Relaxed structures: F-43m AgI(111)B on P63/mmc MoTe2(0001)

4 cells of AgI(111)B on 7 of MoTe2(0001), with [1-10] along [5-4-10]; the film is strained by +1.9% and +1.9% in the plane and −2.1% along its normal. The learned potential PET-MAD placed the film on the substrate, for up to three pairs of terminations. DFT then relaxed up to 6 Å on each side of the interface, with the rest of the substrate held and the rest of the film rigid, and the same atoms of each slab alone.

The interface (24 Ag, 24 I, 28 Mo and 56 Te atoms), relaxed in r2SCAN+rVV10:
132
Lattice="-1.7729 9.2123 0 -7.0916 -6.1415 0 0 0 60.48" pbc="T T F"
Te -7.097 -2.047 6.782
Te -3.551 -2.047 6.782
Te -5.324 1.024 6.782
Te -1.778 1.024 6.782
Te -7.097 4.094 6.782
Te -3.551 4.094 6.782
Te -1.778 7.165 6.782
Mo -7.099 -4.094 8.572
Mo -5.326 -1.023 8.572
Mo -1.78 -1.023 8.572
Mo -7.099 2.048 8.572
Mo -3.553 2.048 8.572
Mo -5.326 5.119 8.572
Mo -1.78 5.119 8.572
Te -7.098 -2.047 10.365
Te -3.552 -2.047 10.365
Te -5.325 1.023 10.365
Te -1.779 1.023 10.365
Te -7.098 4.094 10.365
Te -3.552 4.094 10.365
Te -1.779 7.165 10.365
Te -7.092 -4.094 13.843
Te -5.319 -1.024 13.843
Te -1.773 -1.024 13.843
Te -7.092 2.047 13.843
Te -3.546 2.047 13.843
Te -5.319 5.118 13.843
Te -1.773 5.118 13.843
Mo -7.092 -2.047 15.639
Mo -3.546 -2.047 15.639
Mo -5.319 1.024 15.639
Mo -1.773 1.024 15.639
Mo -7.092 4.094 15.639
Mo -3.546 4.094 15.639
Mo -1.773 7.165 15.639
Te -7.092 -4.094 17.434
Te -5.319 -1.024 17.434
Te -1.773 -1.024 17.434
Te -7.092 2.047 17.434
Te -3.546 2.047 17.434
Te -5.319 5.118 17.434
Te -1.773 5.118 17.434
Te -7.092 -2.047 20.963
Te -3.546 -2.047 20.963
Te -5.319 1.024 20.963
Te -1.773 1.024 20.963
Te -7.092 4.094 20.963
Te -3.546 4.094 20.963
Te -1.773 7.165 20.963
Mo -7.092 -4.094 22.758
Mo -5.319 -1.024 22.758
Mo -1.773 -1.024 22.758
Mo -7.092 2.047 22.758
Mo -3.546 2.047 22.758
Mo -5.319 5.118 22.758
Mo -1.773 5.118 22.758
Te -7.092 -2.047 24.554
Te -3.546 -2.047 24.554
Te -5.319 1.024 24.554
Te -1.773 1.024 24.554
Te -7.092 4.094 24.554
Te -3.546 4.094 24.554
Te -1.773 7.165 24.554
Te -7.098 -4.088 28.034
Te -1.774 -1.022 28.033
Te -3.546 2.046 28.031
Te -7.092 2.053 28.037
Te -5.33 5.119 28.027
Te -1.778 5.129 28.027
Te -5.321 -1.015 28.056
Mo -3.534 -2.058 29.83
Mo -7.114 -2.046 29.83
Mo -5.319 1.047 29.84
Mo -1.773 1.021 29.829
Mo -7.103 4.097 29.829
Mo -3.552 4.096 29.812
Mo -1.776 7.174 29.829
Te -7.098 -4.081 31.625
Te -5.319 -1.022 31.594
Te -1.778 -1.024 31.631
Te -7.098 2.056 31.636
Te -3.529 2.064 31.617
Te -5.323 5.104 31.614
Te -1.799 5.129 31.61
Ag -5.086 -1.14 34.382
I -0.191 0.338 35.188
I -4.751 1.645 35.322
I -7.877 -1.326 35.372
I -5.065 6.157 35.456
Ag -6.033 -3.427 36.108
Ag -2.803 -0.288 36.105
Ag -3.272 3.84 36.223
Ag -7.522 1.389 36.258
I -6.244 -3.442 38.97
I -2.709 -0.364 38.968
I -7.145 1.17 39.037
I -3.587 4.229 38.995
Ag -5.365 -0.884 39.822
Ag -1.82 2.187 39.822
Ag -6.252 3.722 39.822
Ag -2.706 6.793 39.822
I -5.365 -0.884 42.659
I -1.819 2.187 42.659
I -6.252 3.722 42.659
I -2.706 6.793 42.659
Ag -3.593 -2.931 43.502
Ag -0.047 0.14 43.502
Ag -4.479 1.675 43.502
Ag -0.933 4.746 43.502
I -3.592 -2.931 46.339
I -0.047 0.14 46.339
I -4.479 1.675 46.339
I -0.933 4.746 46.339
Ag -6.252 -3.443 47.182
Ag -2.706 -0.372 47.182
Ag -7.138 1.163 47.182
Ag -3.593 4.234 47.182
I -6.252 -3.443 50.019
I -2.706 -0.372 50.019
I -7.138 1.163 50.019
I -3.592 4.234 50.019
Ag -5.399 -0.97 51.05
Ag -1.852 2.08 51.055
Ag -6.269 3.628 51.098
Ag -2.745 6.698 51.061
Ag -7.683 -0.343 53.009
Ag -6.796 -5.171 53.056
Ag -4.342 2.534 53.153
I -4.964 -0.108 53.686
I -1.536 3.142 53.668
I -5.925 4.784 53.652
I -2.553 7.7 53.675

The strained slab of F-43m AgI(111)B alone (24 Ag and 24 I atoms), relaxed in r2SCAN+rVV10:
48
Lattice="-1.7729 9.2123 0 -7.0916 -6.1415 0 0 0 32" pbc="T T F"
I -1.058 4.849 6.706
I -0.172 0.251 6.945
I -4.636 1.827 6.919
I -3.699 -2.795 6.977
Ag -6.44 -3.245 7.684
Ag -7.328 1.165 7.726
Ag -3.612 4.39 7.729
Ag -2.866 -0.18 7.824
Ag -6.381 3.832 8.335
I -6.261 -3.444 10.595
I -7.146 1.154 10.609
I -3.591 4.232 10.614
I -2.713 -0.373 10.664
Ag -5.368 -0.889 11.431
Ag -1.823 2.182 11.431
Ag -6.255 3.718 11.431
Ag -2.709 6.788 11.431
I -5.368 -0.888 14.267
I -1.822 2.182 14.267
I -6.255 3.718 14.267
I -2.709 6.788 14.267
Ag -3.595 -2.936 15.11
Ag -0.05 0.135 15.11
Ag -4.482 1.67 15.11
Ag -0.936 4.741 15.11
I -3.595 -2.936 17.947
I -0.05 0.135 17.947
I -4.482 1.671 17.947
I -0.936 4.741 17.947
Ag -6.255 -3.448 18.79
Ag -2.709 -0.377 18.79
Ag -7.141 1.159 18.79
Ag -3.595 4.229 18.79
I -6.255 -3.447 21.627
I -2.709 -0.377 21.627
I -7.141 1.159 21.627
I -3.595 4.229 21.627
Ag -5.402 -0.975 22.658
Ag -1.855 2.075 22.663
Ag -6.272 3.623 22.706
Ag -2.748 6.694 22.669
Ag -7.686 -0.347 24.617
Ag -6.799 -5.176 24.664
Ag -4.345 2.529 24.761
I -4.967 -0.113 25.294
I -1.539 3.138 25.276
I -5.928 4.779 25.26
I -2.556 7.696 25.283

The interface (24 Ag, 24 I, 28 Mo and 56 Te atoms), relaxed in r2SCAN+rVV10:
132
Lattice="-1.7729 9.2123 0 -7.0916 -6.1415 0 0 0 64" pbc="T T F"
Te -7.097 -2.047 6.689
Te -3.551 -2.047 6.689
Te -5.324 1.024 6.689
Te -1.778 1.024 6.689
Te -7.097 4.094 6.689
Te -3.551 4.094 6.689
Te -1.778 7.165 6.689
Mo -7.099 -4.094 8.479
Mo -5.326 -1.023 8.479
Mo -1.78 -1.023 8.479
Mo -7.099 2.048 8.479
Mo -3.553 2.048 8.479
Mo -5.326 5.119 8.479
Mo -1.78 5.119 8.479
Te -7.098 -2.047 10.273
Te -3.552 -2.047 10.273
Te -5.325 1.023 10.273
Te -1.779 1.023 10.273
Te -7.098 4.094 10.273
Te -3.552 4.094 10.273
Te -1.779 7.165 10.273
Te -7.092 -4.094 13.751
Te -5.319 -1.024 13.751
Te -1.773 -1.024 13.751
Te -7.092 2.047 13.751
Te -3.546 2.047 13.751
Te -5.319 5.118 13.751
Te -1.773 5.118 13.751
Mo -7.092 -2.047 15.546
Mo -3.546 -2.047 15.546
Mo -5.319 1.024 15.546
Mo -1.773 1.024 15.546
Mo -7.092 4.094 15.546
Mo -3.546 4.094 15.546
Mo -1.773 7.165 15.546
Te -7.092 -4.094 17.341
Te -5.319 -1.024 17.341
Te -1.773 -1.024 17.341
Te -7.092 2.047 17.341
Te -3.546 2.047 17.341
Te -5.319 5.118 17.341
Te -1.773 5.118 17.341
Te -7.092 -2.047 20.87
Te -3.546 -2.047 20.87
Te -5.319 1.024 20.87
Te -1.773 1.024 20.87
Te -7.092 4.094 20.87
Te -3.546 4.094 20.87
Te -1.773 7.165 20.87
Mo -7.092 -4.094 22.666
Mo -5.319 -1.024 22.666
Mo -1.773 -1.024 22.666
Mo -7.092 2.047 22.666
Mo -3.546 2.047 22.666
Mo -5.319 5.118 22.666
Mo -1.773 5.118 22.666
Te -7.092 -2.047 24.461
Te -3.546 -2.047 24.461
Te -5.319 1.024 24.461
Te -1.773 1.024 24.461
Te -7.092 4.094 24.461
Te -3.546 4.094 24.461
Te -1.773 7.165 24.461
Te -7.095 -4.085 27.947
Te -5.327 -1.011 27.942
Te -1.781 -1.006 27.947
Te -7.105 2.057 27.947
Te -3.557 2.059 27.944
Te -5.326 5.133 27.945
Te -1.779 5.127 27.944
Mo -7.094 -2.038 29.737
Mo -3.557 -2.03 29.737
Mo -5.332 1.03 29.737
Mo -1.782 1.043 29.74
Mo -7.094 4.102 29.741
Mo -3.555 4.106 29.735
Mo -1.788 7.172 29.741
Te -7.088 -4.084 31.529
Te -5.327 -1.011 31.536
Te -1.786 -0.998 31.526
Te -7.109 2.049 31.528
Te -3.567 2.063 31.526
Te -5.318 5.14 31.527
Te -1.777 5.119 31.527
I -1.767 1.912 35.143
I -6.352 3.625 35.135
I -2.66 6.776 35.139
Ag -1.897 4.4 36.278
Ag -1.771 9.199 36.262
Ag -4.162 2.486 36.357
Ag -4.697 5.418 36.405
I -3.666 -2.908 38.967
I -4.6 1.626 38.999
I -1.007 4.675 38.953
I -0.107 0.115 39.055
Ag -6.3 -3.475 39.825
Ag -2.763 -0.353 39.823
Ag -7.273 1.083 39.822
Ag -3.697 4.211 39.781
I -6.325 -3.49 42.656
I -2.779 -0.419 42.656
I -7.212 1.116 42.656
I -3.666 4.187 42.656
Ag -5.439 -0.931 43.5
Ag -1.893 2.14 43.5
Ag -6.325 3.675 43.5
Ag -2.78 6.746 43.5
I -5.439 -0.931 46.336
I -1.893 2.14 46.336
I -6.325 3.675 46.336
I -2.779 6.746 46.336
Ag -3.666 -2.978 47.18
Ag -0.12 0.093 47.18
Ag -4.553 1.628 47.18
Ag -1.007 4.699 47.18
I -3.666 -2.978 50.016
I -0.12 0.093 50.016
I -4.552 1.628 50.016
I -1.007 4.699 50.016
Ag -6.325 -3.49 50.86
Ag -2.78 -0.419 50.86
Ag -7.212 1.116 50.86
Ag -3.666 4.187 50.86
Ag -5.89 4.625 52.976
Ag -2.548 7.467 52.983
Ag -1.3 2.51 53.198
I -5.918 -2.545 53.568
I -2.687 0.201 53.629
I -6.944 2.045 53.574
I -3.164 4.805 53.648
Ag -5.709 0.375 55.28
I -4.755 -0.948 57.305

The strained slab of F-43m AgI(111)B alone (24 Ag and 24 I atoms), relaxed in r2SCAN+rVV10:
48
Lattice="-1.7729 9.2123 0 -7.0916 -6.1415 0 0 0 35.84" pbc="T T F"
I -2.08 1.838 6.838
I -6.549 3.988 6.849
I -2.425 6.772 6.85
Ag -0.155 0.106 8.026
Ag -4.453 2.666 8.017
Ag -1.974 4.299 8.038
Ag -4.632 5.63 7.996
I -3.628 -2.933 10.646
I -4.662 1.641 10.646
I -0.989 4.619 10.665
I -0.165 0.091 10.813
Ag -6.238 -3.524 11.521
Ag -2.865 -0.344 11.524
Ag -7.307 1.049 11.521
Ag -3.676 4.172 11.497
I -6.343 -3.51 14.356
I -2.797 -0.439 14.356
I -7.23 1.097 14.356
I -3.684 4.167 14.356
Ag -5.457 -0.951 15.199
Ag -1.911 2.12 15.199
Ag -6.343 3.655 15.199
Ag -2.798 6.726 15.199
I -5.457 -0.951 18.036
I -1.911 2.12 18.036
I -6.343 3.656 18.036
I -2.797 6.726 18.036
Ag -3.684 -2.998 18.879
Ag -0.138 0.073 18.879
Ag -4.57 1.608 18.879
Ag -1.025 4.679 18.879
I -3.684 -2.998 21.715
I -0.138 0.073 21.715
I -4.57 1.608 21.715
I -1.024 4.679 21.715
Ag -6.343 -3.51 22.559
Ag -2.798 -0.439 22.559
Ag -7.23 1.096 22.559
Ag -3.684 4.167 22.559
Ag -5.908 4.605 24.676
Ag -2.566 7.448 24.682
Ag -1.318 2.49 24.897
I -5.936 -2.565 25.268
I -2.705 0.182 25.328
I -6.962 2.025 25.274
I -3.182 4.785 25.347
Ag -5.727 0.356 26.98
I -4.773 -0.968 29.005
